Relaxed structures: I41/a NbO2(100) on I-42d AgInSe2(101)

1 cell of NbO2(100) on 2 of AgInSe2(101), with [001] along [010]; the film is strained by +2.4% and −3.0% in the plane and −0.1% along its normal. The learned potential PET-MAD placed the film on the substrate, for up to three pairs of terminations. DFT then relaxed up to 6 Å on each side of the interface, with the rest of the substrate held and the rest of the film rigid, and the same atoms of each slab alone.

The interface (20 Ag, 20 In, 64 Nb, 128 O and 40 Se atoms), relaxed in r2SCAN+rVV10:
272
Lattice="6.1283 0 0 0 13.278 0 0 0 67.2" pbc="T T F"
Se 4.161 1.218 6.786
Se 1.097 7.857 6.786
Ag 2.943 6.378 7.491
Ag 6.007 13.017 7.491
Ag 5.814 2.544 8.213
Ag 2.75 9.183 8.213
Se 4.758 5.061 8.557
Se 1.694 11.7 8.557
In 3.163 0.571 9.055
In 0.099 7.21 9.055
Se 1.633 2.544 9.881
Se 4.698 9.183 9.881
In 3.084 4.623 10.518
In 0.02 11.262 10.518
Se 1.527 6.586 11.16
Se 4.592 13.225 11.16
Ag 0 1.964 11.871
Ag 3.064 8.603 11.871
Se 4.564 3.978 12.55
Se 1.5 10.617 12.55
Ag 0 5.991 13.23
Ag 3.064 12.63 13.23
Se 1.532 1.38 13.938
Se 4.596 8.019 13.938
In 3.064 3.378 14.589
In 0 10.017 14.589
Se 1.565 5.392 15.269
Se 4.629 12.031 15.269
In 0 0.766 15.948
In 3.064 7.405 15.948
Se 4.596 2.764 16.599
Se 1.532 9.403 16.599
Ag 0 4.793 17.308
Ag 3.064 11.432 17.308
Se 1.5 0.167 17.987
Se 4.564 6.806 17.987
Ag 3.064 2.18 18.667
Ag 0 8.819 18.667
Se 1.532 4.209 19.375
Se 4.596 10.848 19.375
In 3.064 6.207 20.026
In 0 12.846 20.026
Se 4.629 1.581 20.705
Se 1.565 8.22 20.705
In 0 3.595 21.385
In 3.064 10.234 21.385
Se 4.596 5.593 22.036
Se 1.532 12.232 22.036
Ag 3.064 0.982 22.744
Ag 0 7.621 22.744
Se 1.5 2.995 23.424
Se 4.564 9.634 23.424
Ag 3.064 5.009 24.103
Ag 0 11.648 24.103
Se 4.596 0.398 24.811
Se 1.532 7.037 24.811
In 0 2.396 25.462
In 3.064 9.035 25.462
Se 4.629 4.41 26.142
Se 1.565 11.049 26.142
In 0 6.423 26.821
In 3.064 13.062 26.821
Se 1.532 1.782 27.472
Se 4.596 8.421 27.472
Ag 3.206 3.718 28.263
Ag 0.179 10.332 28.291
Se 1.483 5.705 28.791
Se 4.561 12.33 28.791
Ag 0.092 0.968 29.529
Ag 3.109 7.656 29.502
Se 4.645 3.017 30.341
Se 1.594 9.686 30.404
In 5.963 5.225 30.733
In 2.995 11.853 30.798
Se 1.451 0.399 31.72
Se 4.471 7.066 31.677
In 2.754 2.585 32.137
In 5.782 9.232 32.171
Se 1.768 4.996 32.491
Se 4.931 11.673 32.581
O 3.961 2.231 33.876
O 0.891 8.85 33.91
O 1.084 2.255 34.011
O 4.169 8.917 34.009
Nb 5.567 2.356 34.88
Nb 2.523 8.982 34.882
O 2.494 10.949 34.914
O 5.541 4.314 34.957
O 2.598 6.947 34.976
O 2.557 0.179 35.122
O 5.56 0.343 35.074
Nb 1.217 5.503 35.111
O 5.661 6.794 35.132
Nb 0.822 12.18 35.173
O 2.64 4.029 35.303
Nb 4.209 12.14 35.331
O 5.666 10.652 35.38
Nb 3.961 5.541 35.457
Nb 2.461 2.061 35.593
Nb 5.589 8.693 35.603
O 4.241 2.176 36.475
O 1.218 8.818 36.544
O 3.831 8.778 36.501
O 0.752 2.234 36.568
O 0.944 5.443 37.04
O 1.034 12.2 37.042
O 4.067 12.14 37.181
O 4.065 5.566 37.265
Nb 3.868 2.141 38.427
Nb 4.251 8.775 38.44
O 2.595 0.632 38.644
O 5.56 0.855 38.575
Nb 1.137 2.184 38.614
O 5.521 3.449 38.578
O 2.65 3.687 38.575
Nb 5.794 5.339 38.635
Nb 2.307 5.595 38.629
O 5.54 7.272 38.644
O 2.543 7.493 38.583
Nb 0.85 8.827 38.601
O 2.592 10.093 38.56
O 5.463 10.329 38.578
Nb 2.335 11.984 38.631
Nb 5.793 12.229 38.628
O 4.056 5.462 39.977
O 4.06 12.096 39.979
O 0.957 5.488 40.123
O 1.026 12.132 40.125
O 4.093 2.187 40.448
O 4.02 8.819 40.446
O 0.992 2.2 40.594
O 0.995 8.845 40.593
Nb 3.877 5.512 41.876
Nb 4.234 12.135 41.877
O 2.518 0.195 42.001
O 5.632 0.367 41.993
Nb 2.739 2.092 41.971
Nb 5.408 2.363 41.958
O 2.403 4.036 42.013
O 5.633 4.249 41.99
O 5.598 6.836 42.002
O 2.46 7.01 41.992
Nb 5.374 8.735 41.971
Nb 2.708 9.002 41.958
O 5.725 10.672 42.018
O 2.474 10.887 41.993
Nb 1.138 5.549 42.199
Nb 0.844 12.194 42.2
O 0.971 2.18 43.315
O 1.016 8.823 43.317
O 4.126 2.218 43.514
O 3.988 8.851 43.515
O 4.124 5.457 43.894
O 3.989 12.091 43.896
O 0.973 5.484 44.09
O 1.014 12.126 44.093
Nb 1.14 2.126 45.208
Nb 0.848 8.769 45.208
O 2.462 0.662 45.413
O 5.603 0.84 45.405
O 5.633 3.427 45.416
O 2.406 3.636 45.393
Nb 2.736 5.582 45.436
O 5.67 7.296 45.416
O 2.508 7.477 45.406
O 2.488 10.062 45.419
O 5.694 10.275 45.394
Nb 5.377 12.223 45.436
Nb 3.878 2.163 45.531
Nb 5.404 5.312 45.451
Nb 4.24 8.787 45.531
Nb 2.707 11.949 45.45
O 0.996 5.457 46.815
O 0.992 12.101 46.814
O 4.09 5.493 46.962
O 4.021 12.127 46.96
O 0.956 2.18 47.283
O 1.028 8.826 47.285
O 4.059 2.206 47.429
O 4.056 8.839 47.431
Nb 1.17 5.496 48.714
Nb 0.813 12.151 48.712
O 2.534 0.197 48.839
O 5.524 0.371 48.829
Nb 2.31 2.096 48.808
Nb 5.772 2.363 48.795
O 5.538 4.248 48.83
O 5.582 6.834 48.838
O 2.568 7.006 48.83
Nb 5.803 8.731 48.808
Nb 2.344 9.002 48.794
O 5.467 10.675 48.849
O 2.569 10.887 48.827
O 2.66 4.033 48.854
Nb 3.908 5.555 49.036
Nb 4.202 12.188 49.036
O 4.08 2.184 50.154
O 4.035 8.819 50.152
O 0.924 2.212 50.352
O 1.062 8.857 50.35
O 0.925 5.452 50.733
O 1.059 12.096 50.731
O 4.078 5.487 50.929
O 4.037 12.124 50.926
Nb 3.912 2.13 52.045
Nb 4.204 8.765 52.045
O 5.572 0.838 52.242
O 2.63 3.636 52.231
O 5.526 7.301 52.249
O 2.539 7.479 52.242
O 5.47 10.275 52.23
O 2.606 0.657 52.253
O 5.552 3.423 52.256
Nb 5.771 5.311 52.287
Nb 2.313 5.584 52.273
O 2.568 10.066 52.252
Nb 2.339 11.951 52.288
Nb 5.8 12.221 52.273
Nb 1.176 2.148 52.368
Nb 0.814 8.802 52.368
O 4.056 5.462 53.651
O 4.06 12.096 53.652
O 0.957 5.488 53.797
O 1.026 12.132 53.798
O 4.093 2.187 54.121
O 4.02 8.819 54.12
O 0.992 2.2 54.267
O 0.995 8.845 54.266
Nb 5.456 2.425 55.487
Nb 2.658 9.065 55.485
Nb 3.933 5.513 55.569
Nb 4.183 12.141 55.567
O 5.54 0.396 55.67
Nb 2.761 2.154 55.695
O 5.674 4.316 55.748
O 2.565 7.038 55.672
Nb 5.356 8.798 55.691
O 2.438 10.957 55.749
O 2.563 0.207 55.767
O 2.4 4.074 55.802
Nb 1.183 5.62 55.821
O 5.557 6.849 55.767
O 5.728 10.713 55.803
Nb 0.804 12.265 55.825
O 0.934 2.152 56.88
O 1.052 8.79 56.883
O 4.332 2.278 57.099
O 3.783 8.924 57.097
O 4.045 5.499 57.823
O 0.991 5.573 57.817
O 4.071 12.13 57.826
O 0.999 12.212 57.818
Nb 1.125 2.165 58.689
Nb 0.86 8.804 58.693
Nb 3.872 2.183 58.893
Nb 4.235 8.821 58.889
O 5.623 0.932 59.231
O 5.669 3.435 59.202
Nb 5.572 5.377 59.238
O 2.494 7.573 59.234
O 2.447 10.073 59.206
Nb 2.56 12.015 59.241
O 2.445 3.549 59.318
Nb 2.547 5.621 59.302
O 5.661 10.185 59.321
Nb 5.584 12.26 59.302
O 2.462 0.813 59.369
O 5.649 7.456 59.371
O 0.988 5.496 60.388
O 4.069 5.481 60.434
O 1.004 12.131 60.389
O 4.055 12.124 60.436

The strained slab of I41/a NbO2(100) alone (64 Nb and 128 O atoms), relaxed in r2SCAN+rVV10:
192
Lattice="6.1283 0 0 0 13.278 0 0 0 40.32" pbc="T T F"
O 1.084 2.177 6.842
O 4.204 2.188 6.796
O 0.83 8.816 6.841
O 3.839 8.827 6.796
O 2.495 0.103 7.941
O 5.506 0.257 7.949
Nb 2.744 2.086 7.862
O 2.527 4.112 7.939
O 5.549 6.742 7.941
O 2.537 6.895 7.947
Nb 5.299 8.725 7.863
O 5.518 10.75 7.939
O 5.528 4.245 7.975
O 2.515 10.884 7.975
Nb 5.81 2.274 8.072
Nb 2.232 8.913 8.07
Nb 1.082 5.502 8.245
Nb 0.832 12.142 8.246
Nb 3.924 5.506 8.453
Nb 4.119 12.145 8.453
O 4.054 2.157 9.427
O 3.99 8.794 9.428
O 0.994 2.204 9.512
O 0.921 8.844 9.511
O 0.932 5.471 10.1
O 0.983 12.11 10.101
O 4.035 5.515 10.264
O 4.008 12.152 10.264
Nb 3.893 2.111 11.441
Nb 4.15 8.748 11.441
O 5.574 0.856 11.54
O 5.5 3.422 11.541
O 2.653 3.633 11.514
O 5.531 7.328 11.549
O 2.468 7.496 11.539
O 2.546 10.061 11.54
O 5.388 10.27 11.514
O 2.518 0.686 11.551
Nb 1.087 2.212 11.692
Nb 5.749 5.35 11.678
Nb 2.275 5.544 11.682
Nb 0.831 8.856 11.694
Nb 2.293 11.989 11.679
Nb 5.768 12.182 11.682
O 4.021 5.474 13.014
O 4.025 12.107 13.015
O 0.922 5.5 13.16
O 0.991 12.143 13.162
O 4.058 2.199 13.485
O 3.985 8.831 13.483
O 0.957 2.211 13.631
O 0.96 8.857 13.629
Nb 3.842 5.524 14.912
Nb 4.199 12.147 14.914
O 2.483 0.207 15.038
O 5.597 0.379 15.03
Nb 2.704 2.103 15.008
Nb 5.373 2.375 14.994
O 2.368 4.048 15.049
O 5.598 4.26 15.027
O 5.563 6.848 15.039
O 2.425 7.022 15.029
Nb 5.339 8.747 15.008
Nb 2.673 9.014 14.995
O 2.439 10.899 15.03
O 5.69 10.684 15.054
Nb 1.103 5.561 15.236
Nb 0.809 12.206 15.237
O 0.936 2.192 16.352
O 0.981 8.835 16.353
O 4.091 2.23 16.55
O 3.953 8.863 16.552
O 4.089 5.468 16.931
O 3.954 12.103 16.933
O 0.938 5.496 17.127
O 0.979 12.138 17.129
Nb 1.105 2.138 18.245
Nb 0.813 8.78 18.245
O 2.427 0.674 18.45
O 5.568 0.852 18.442
O 2.371 3.648 18.43
O 2.473 7.489 18.443
O 5.659 10.287 18.431
O 5.598 3.439 18.452
Nb 5.369 5.324 18.488
Nb 2.7 5.594 18.473
O 5.635 7.308 18.453
O 2.453 10.074 18.456
Nb 2.672 11.961 18.487
Nb 5.342 12.235 18.473
Nb 3.843 2.175 18.568
Nb 4.205 8.799 18.568
O 0.961 5.468 19.852
O 0.957 12.113 19.851
O 4.055 5.504 19.998
O 3.986 12.139 19.997
O 0.921 2.192 20.32
O 0.993 8.838 20.322
O 4.024 2.218 20.466
O 4.021 8.85 20.468
Nb 0.778 12.163 21.749
Nb 2.275 2.108 21.845
Nb 5.737 2.375 21.832
Nb 1.135 5.508 21.75
Nb 5.768 8.742 21.845
Nb 2.309 9.014 21.831
O 2.499 0.209 21.876
O 5.489 0.383 21.865
O 2.625 4.045 21.891
O 5.503 4.26 21.867
O 5.547 6.846 21.875
O 2.533 7.018 21.867
O 5.432 10.687 21.886
O 2.534 10.899 21.864
Nb 3.873 5.567 22.073
Nb 4.167 12.2 22.072
O 4.045 2.196 23.19
O 4 8.831 23.189
O 0.889 2.224 23.389
O 1.027 8.869 23.387
O 0.89 5.464 23.77
O 1.024 12.107 23.768
O 4.043 5.499 23.966
O 4.003 12.135 23.963
Nb 3.877 2.142 25.082
Nb 4.169 8.777 25.082
O 2.571 0.669 25.29
O 5.537 0.85 25.279
O 5.517 3.435 25.292
O 2.595 3.648 25.267
Nb 5.736 5.322 25.324
Nb 2.278 5.596 25.309
O 5.491 7.313 25.286
O 2.504 7.491 25.279
O 2.534 10.078 25.289
O 5.435 10.287 25.267
Nb 2.304 11.963 25.324
Nb 5.765 12.232 25.31
Nb 1.141 2.16 25.405
Nb 0.779 8.814 25.405
O 4.021 5.474 26.687
O 4.025 12.107 26.689
O 0.922 5.5 26.833
O 0.991 12.143 26.835
O 4.058 2.199 27.158
O 3.985 8.831 27.157
O 0.957 2.211 27.304
O 0.96 8.857 27.303
Nb 5.421 2.437 28.524
Nb 2.623 9.077 28.522
Nb 3.898 5.525 28.606
Nb 4.147 12.153 28.604
O 5.505 0.408 28.707
Nb 2.726 2.165 28.732
O 2.53 7.05 28.709
Nb 5.321 8.81 28.728
O 2.528 0.218 28.804
O 2.365 4.086 28.839
O 5.639 4.328 28.785
O 5.522 6.861 28.803
O 5.693 10.724 28.839
O 2.403 10.969 28.786
Nb 1.147 5.632 28.858
Nb 0.769 12.276 28.862
O 0.899 2.164 29.916
O 1.017 8.801 29.92
O 4.297 2.29 30.136
O 3.748 8.936 30.133
O 4.01 5.511 30.86
O 0.956 5.585 30.854
O 4.036 12.142 30.863
O 0.964 12.224 30.854
Nb 1.09 2.177 31.726
Nb 0.825 8.816 31.729
Nb 3.837 2.194 31.93
Nb 4.2 8.833 31.926
O 5.634 3.447 32.239
O 2.412 10.084 32.243
O 5.588 0.944 32.268
Nb 5.537 5.388 32.275
Nb 2.512 5.633 32.339
O 2.459 7.585 32.271
Nb 2.525 12.027 32.278
Nb 5.549 12.272 32.339
O 2.428 0.825 32.406
O 2.41 3.561 32.355
O 5.614 7.468 32.407
O 5.626 10.196 32.358
O 0.953 5.508 33.425
O 0.969 12.143 33.426
O 4.034 5.493 33.471
O 4.02 12.135 33.473

The interface (20 Ag, 20 In, 64 Nb, 128 O and 40 Se atoms), relaxed in r2SCAN+rVV10:
272
Lattice="6.1283 0 0 0 13.278 0 0 0 67.2" pbc="T T F"
Se 4.161 1.218 6.8
Se 1.097 7.857 6.8
Ag 2.943 6.378 7.505
Ag 6.007 13.017 7.505
Ag 5.814 2.544 8.227
Ag 2.75 9.183 8.227
Se 4.758 5.061 8.571
Se 1.694 11.7 8.571
In 3.163 0.571 9.069
In 0.099 7.21 9.069
Se 1.633 2.544 9.895
Se 4.698 9.183 9.895
In 3.084 4.623 10.531
In 0.02 11.262 10.531
Se 1.527 6.586 11.174
Se 4.592 13.225 11.174
Ag 0 1.964 11.885
Ag 3.064 8.603 11.885
Se 4.564 3.978 12.564
Se 1.5 10.617 12.564
Ag 0 5.991 13.244
Ag 3.064 12.63 13.244
Se 1.532 1.38 13.952
Se 4.596 8.019 13.952
In 3.064 3.378 14.603
In 0 10.017 14.603
Se 1.565 5.392 15.283
Se 4.629 12.031 15.283
In 0 0.766 15.962
In 3.064 7.405 15.962
Se 4.596 2.764 16.613
Se 1.532 9.403 16.613
Ag 0 4.793 17.321
Ag 3.064 11.432 17.321
Se 1.5 0.167 18.001
Se 4.564 6.806 18.001
Ag 3.064 2.18 18.68
Ag 0 8.819 18.68
Se 1.532 4.209 19.389
Se 4.596 10.848 19.389
In 3.064 6.207 20.04
In 0 12.846 20.04
Se 4.629 1.581 20.719
Se 1.565 8.22 20.719
In 0 3.595 21.399
In 3.064 10.234 21.399
Se 4.596 5.593 22.049
Se 1.532 12.232 22.049
Ag 3.064 0.982 22.758
Ag 0 7.621 22.758
Se 1.5 2.995 23.438
Se 4.564 9.634 23.438
Ag 3.064 5.009 24.117
Ag 0 11.648 24.117
Se 4.596 0.398 24.825
Se 1.532 7.037 24.825
In 0 2.396 25.476
In 3.064 9.035 25.476
Se 4.629 4.41 26.156
Se 1.565 11.049 26.156
In 0 6.423 26.835
In 3.064 13.062 26.835
Se 1.532 1.782 27.486
Se 4.596 8.421 27.486
Ag 3.225 3.708 28.298
Ag 0.159 10.348 28.287
Se 1.505 5.713 28.809
Se 4.53 12.321 28.806
Ag 0.055 0.969 29.509
Ag 3.177 7.626 29.569
Se 4.674 3.029 30.378
Se 1.555 9.629 30.387
In 2.864 11.845 30.739
In 6.07 5.191 30.804
Se 1.408 0.43 31.709
Se 4.518 6.992 31.764
In 2.772 2.574 32.166
In 5.778 9.203 32.196
Se 4.84 11.641 32.454
Se 1.884 5.005 32.59
O 3.962 2.235 33.921
O 0.885 8.885 33.925
O 1.111 2.29 34.047
O 4.145 8.911 34.018
O 5.651 0.32 34.932
Nb 5.582 2.348 34.926
O 5.556 4.318 34.91
Nb 2.512 9.005 34.918
O 2.468 10.973 34.928
Nb 4.267 12.157 35.04
O 2.61 0.169 35.145
Nb 3.872 5.554 35.091
O 5.62 6.833 35.127
O 2.484 7.002 35.072
Nb 1.141 5.507 35.294
O 5.686 10.691 35.295
O 2.622 4.025 35.416
Nb 0.892 12.196 35.412
Nb 2.46 2.078 35.604
Nb 5.59 8.715 35.609
O 4.252 2.159 36.516
O 3.847 8.903 36.537
O 0.768 2.133 36.595
O 1.182 8.839 36.569
O 4.066 5.601 36.987
O 4.052 12.114 37
O 1.026 5.52 37.158
O 0.978 12.238 37.226
Nb 3.879 2.233 38.471
O 5.634 3.478 38.537
Nb 5.399 5.379 38.549
Nb 4.241 8.857 38.486
O 2.475 0.681 38.617
O 5.573 0.885 38.619
O 2.37 3.712 38.644
Nb 2.723 5.614 38.576
O 5.661 7.307 38.623
O 2.529 7.523 38.596
O 2.479 10.122 38.564
O 5.735 10.354 38.617
Nb 2.727 12.01 38.56
Nb 5.376 12.259 38.59
Nb 1.134 2.17 38.692
Nb 0.849 8.813 38.678
O 0.968 5.517 39.886
O 1.013 12.16 39.884
O 4.124 5.489 40.084
O 3.987 12.122 40.083
O 4.124 2.249 40.465
O 3.989 8.884 40.464
O 0.97 2.214 40.662
O 1.011 8.856 40.659
Nb 1.137 5.571 41.778
Nb 0.844 12.214 41.778
O 2.51 0.222 41.974
O 5.651 0.4 41.982
Nb 2.735 2.117 42.005
Nb 5.405 2.391 42.02
O 2.418 4.065 41.963
O 5.625 4.278 41.988
O 5.605 6.863 41.975
O 2.442 7.044 41.985
Nb 5.377 8.758 42.005
Nb 2.709 9.028 42.02
O 5.707 10.704 41.963
O 2.48 10.913 41.985
Nb 3.873 5.553 42.101
Nb 4.235 12.177 42.101
O 0.992 2.239 43.383
O 0.988 8.884 43.385
O 4.091 2.213 43.529
O 4.022 8.848 43.531
O 0.956 5.514 43.854
O 1.028 12.16 43.852
O 4.056 5.502 44
O 4.054 12.134 43.999
Nb 1.171 2.189 45.282
Nb 0.814 8.844 45.283
O 2.588 0.691 45.398
O 5.578 0.865 45.409
O 5.544 3.453 45.396
O 2.645 3.665 45.419
Nb 5.768 5.338 45.364
Nb 2.309 5.609 45.378
O 5.545 7.334 45.4
O 2.531 7.506 45.407
O 2.574 10.092 45.4
O 5.452 10.307 45.424
Nb 2.341 11.977 45.365
Nb 5.802 12.244 45.378
Nb 3.91 2.152 45.605
Nb 4.204 8.785 45.606
O 4.077 5.521 46.721
O 4.032 12.156 46.723
O 0.922 5.483 46.92
O 1.06 12.128 46.921
O 0.925 2.245 47.3
O 1.059 8.888 47.302
O 4.075 2.217 47.496
O 4.034 8.853 47.499
Nb 3.909 5.575 48.615
Nb 4.201 12.21 48.615
O 2.541 0.224 48.812
O 5.506 0.405 48.822
Nb 2.313 2.119 48.842
O 2.643 4.065 48.8
O 5.544 4.274 48.822
O 5.574 6.861 48.811
O 2.587 7.039 48.819
Nb 5.799 8.756 48.842
O 5.482 10.704 48.8
O 2.561 10.917 48.825
Nb 5.773 2.389 48.857
Nb 1.171 5.538 48.937
Nb 2.341 9.03 48.856
Nb 0.808 12.192 48.938
O 4.052 2.245 50.222
O 4.056 8.878 50.22
O 0.958 2.209 50.368
O 1.027 8.852 50.366
O 4.093 5.521 50.689
O 4.02 12.153 50.691
O 0.989 5.495 50.836
O 0.992 12.141 50.837
Nb 3.878 2.205 52.12
Nb 4.235 8.828 52.119
O 2.481 0.695 52.236
O 5.595 0.867 52.244
O 5.638 3.453 52.236
Nb 5.405 5.338 52.201
Nb 2.738 5.605 52.214
O 5.652 7.33 52.235
O 2.514 7.504 52.246
O 2.48 10.091 52.233
Nb 2.704 11.977 52.201
Nb 5.373 12.248 52.215
O 2.388 3.668 52.261
O 5.709 10.304 52.256
Nb 1.14 2.146 52.443
Nb 0.846 8.791 52.442
O 0.968 5.517 53.56
O 1.013 12.16 53.558
O 4.124 5.489 53.758
O 3.987 12.122 53.757
O 4.124 2.249 54.139
O 3.989 8.884 54.137
O 0.97 2.214 54.336
O 1.011 8.856 54.333
Nb 5.455 2.456 55.547
Nb 1.108 5.636 55.467
Nb 0.871 12.276 55.467
Nb 2.662 9.094 55.55
O 2.547 0.252 55.727
O 5.602 0.421 55.722
Nb 2.758 2.189 55.742
O 2.332 4.103 55.699
O 5.654 4.359 55.724
Nb 3.849 5.541 55.733
O 5.561 6.893 55.731
O 2.494 7.064 55.724
Nb 5.352 8.83 55.742
O 5.781 10.742 55.698
O 2.449 10.996 55.723
Nb 4.255 12.17 55.733
O 0.942 2.228 56.931
O 1.039 8.868 56.931
O 4.326 2.326 57.144
O 3.789 8.962 57.149
O 4.039 5.47 57.756
O 1.004 5.553 57.808
O 4.065 12.106 57.757
O 0.978 12.193 57.806
Nb 1.128 2.178 58.736
Nb 0.853 8.815 58.735
Nb 3.862 2.186 58.94
Nb 4.247 8.822 58.948
O 5.608 0.939 59.236
O 5.656 3.438 59.245
Nb 5.534 5.371 59.184
O 2.496 7.578 59.246
O 2.453 10.076 59.248
Nb 2.537 12.011 59.185
Nb 2.414 5.63 59.269
Nb 5.657 12.27 59.264
O 2.461 0.807 59.378
O 2.45 3.544 59.403
O 5.652 7.441 59.37
O 5.658 10.181 59.405
O 4.029 5.505 60.338
O 4.062 12.145 60.336
O 0.944 5.503 60.405
O 1.018 12.145 60.399

The strained slab of I41/a NbO2(100) alone (64 Nb and 128 O atoms), relaxed in r2SCAN+rVV10:
192
Lattice="6.1283 0 0 0 13.278 0 0 0 40.32" pbc="T T F"
O 0.803 2.138 6.84
O 1.056 8.776 6.838
O 3.865 2.191 6.871
O 4.122 8.829 6.872
O 5.568 0.086 7.926
O 2.441 0.221 7.884
O 5.572 4.1 7.924
O 2.445 4.228 7.935
O 2.421 6.724 7.928
O 5.548 6.86 7.887
O 2.416 10.741 7.92
O 5.544 10.868 7.934
Nb 5.317 2.07 7.98
Nb 2.204 2.252 8.023
Nb 2.667 8.709 7.981
Nb 5.782 8.892 8.021
Nb 4.111 5.481 8.199
Nb 3.878 12.12 8.198
Nb 0.829 5.485 8.425
Nb 1.03 12.125 8.424
O 3.97 2.058 9.512
O 0.913 2.246 9.482
O 4.018 8.699 9.512
O 0.951 8.882 9.477
O 3.93 5.482 10.031
O 4.059 12.123 10.03
O 0.949 5.499 10.253
O 0.912 12.14 10.252
Nb 3.964 1.959 11.512
O 5.448 3.558 11.53
Nb 4.024 8.599 11.51
O 2.539 10.197 11.528
O 2.236 0.937 11.605
O 5.711 0.94 11.589
O 2.511 3.557 11.587
Nb 2.675 5.63 11.646
Nb 5.305 5.631 11.604
O 2.277 7.579 11.588
O 5.752 7.576 11.603
O 5.479 10.195 11.583
Nb 2.684 12.271 11.603
Nb 5.314 12.269 11.645
Nb 0.905 2.441 11.795
Nb 0.956 9.08 11.798
O 0.907 5.515 12.94
O 0.952 12.157 12.938
O 4.063 5.487 13.138
O 3.926 12.119 13.137
O 4.063 2.246 13.519
O 3.928 8.881 13.518
O 0.909 2.211 13.716
O 0.95 8.853 13.713
Nb 1.076 5.569 14.832
Nb 0.783 12.212 14.832
O 2.449 0.22 15.028
O 5.59 0.398 15.036
O 2.357 4.063 15.017
O 5.564 4.276 15.042
O 5.544 6.861 15.029
O 2.381 7.042 15.039
O 5.646 10.701 15.017
O 2.419 10.911 15.039
Nb 2.674 2.115 15.059
Nb 5.345 2.388 15.074
Nb 5.316 8.756 15.059
Nb 2.648 9.025 15.074
Nb 3.812 5.551 15.155
Nb 4.174 12.175 15.155
O 0.931 2.236 16.437
O 0.927 8.881 16.439
O 4.03 2.211 16.583
O 3.962 8.845 16.585
O 0.895 5.511 16.908
O 0.968 12.157 16.907
O 3.996 5.499 17.054
O 3.993 12.132 17.053
Nb 1.11 2.186 18.336
Nb 0.753 8.842 18.337
Nb 5.707 5.336 18.418
Nb 2.248 5.607 18.432
Nb 2.28 11.975 18.419
Nb 5.741 12.242 18.432
O 2.527 0.689 18.452
O 5.517 0.862 18.463
O 5.483 3.45 18.45
O 2.584 3.663 18.473
O 5.484 7.332 18.453
O 2.47 7.503 18.462
O 2.513 10.089 18.454
O 5.391 10.304 18.478
Nb 3.849 2.149 18.659
Nb 4.143 8.783 18.66
O 4.016 5.518 19.775
O 3.972 12.153 19.777
O 0.862 5.48 19.974
O 0.999 12.126 19.975
O 0.864 2.242 20.354
O 0.999 8.885 20.356
O 4.014 2.214 20.55
O 3.973 8.85 20.553
Nb 3.848 5.573 21.669
Nb 4.14 12.208 21.669
O 2.48 0.222 21.866
O 5.445 0.403 21.876
Nb 2.252 2.117 21.896
Nb 5.712 2.387 21.911
O 2.582 4.062 21.854
O 5.483 4.272 21.876
O 5.513 6.859 21.865
O 2.526 7.036 21.873
Nb 5.739 8.754 21.896
Nb 2.28 9.027 21.91
O 5.421 10.702 21.854
O 2.5 10.915 21.879
Nb 1.11 5.536 21.991
Nb 0.748 12.189 21.991
O 3.991 2.242 23.276
O 3.995 8.875 23.274
O 0.897 2.206 23.422
O 0.966 8.85 23.42
O 4.032 5.518 23.743
O 3.959 12.15 23.745
O 0.928 5.493 23.89
O 0.931 12.138 23.891
Nb 3.817 2.203 25.174
Nb 4.175 8.825 25.173
O 2.42 0.693 25.29
O 5.534 0.864 25.298
O 5.577 3.45 25.29
O 2.327 3.665 25.315
Nb 5.344 5.336 25.255
Nb 2.677 5.603 25.268
O 5.591 7.328 25.289
O 2.453 7.501 25.3
O 2.419 10.089 25.287
O 5.648 10.302 25.31
Nb 2.643 11.975 25.255
Nb 5.312 12.246 25.269
Nb 1.079 2.144 25.497
Nb 0.785 8.788 25.496
O 0.907 5.515 26.614
O 0.952 12.157 26.612
O 4.063 5.487 26.812
O 3.926 12.119 26.811
O 4.063 2.246 27.193
O 3.928 8.881 27.191
O 0.909 2.211 27.39
O 0.95 8.853 27.387
Nb 1.047 5.634 28.521
Nb 0.81 12.274 28.521
Nb 5.395 2.453 28.602
Nb 2.601 9.092 28.605
O 2.486 0.25 28.781
O 5.541 0.418 28.776
Nb 2.697 2.187 28.796
O 2.272 4.101 28.753
O 5.593 4.357 28.778
Nb 3.788 5.538 28.787
O 5.5 6.891 28.785
O 2.433 7.061 28.778
Nb 5.291 8.827 28.796
O 5.72 10.74 28.752
O 2.388 10.993 28.777
Nb 4.195 12.167 28.787
O 0.881 2.225 29.985
O 0.978 8.866 29.985
O 4.265 2.323 30.198
O 3.728 8.959 30.203
O 3.978 5.468 30.81
O 4.005 12.103 30.811
O 0.943 5.551 30.862
O 0.917 12.19 30.86
Nb 1.067 2.175 31.79
Nb 0.793 8.813 31.789
Nb 3.801 2.183 31.994
Nb 4.186 8.82 32.002
Nb 5.473 5.369 32.239
Nb 2.476 12.009 32.24
O 5.548 0.936 32.289
O 5.595 3.436 32.299
Nb 2.353 5.628 32.323
O 2.436 7.576 32.3
O 2.393 10.074 32.302
Nb 5.596 12.267 32.318
O 2.4 0.805 32.432
O 5.591 7.438 32.424
O 2.389 3.542 32.457
O 5.597 10.178 32.459
O 3.968 5.503 33.392
O 4.002 12.143 33.39
O 0.883 5.5 33.459
O 0.957 12.142 33.453
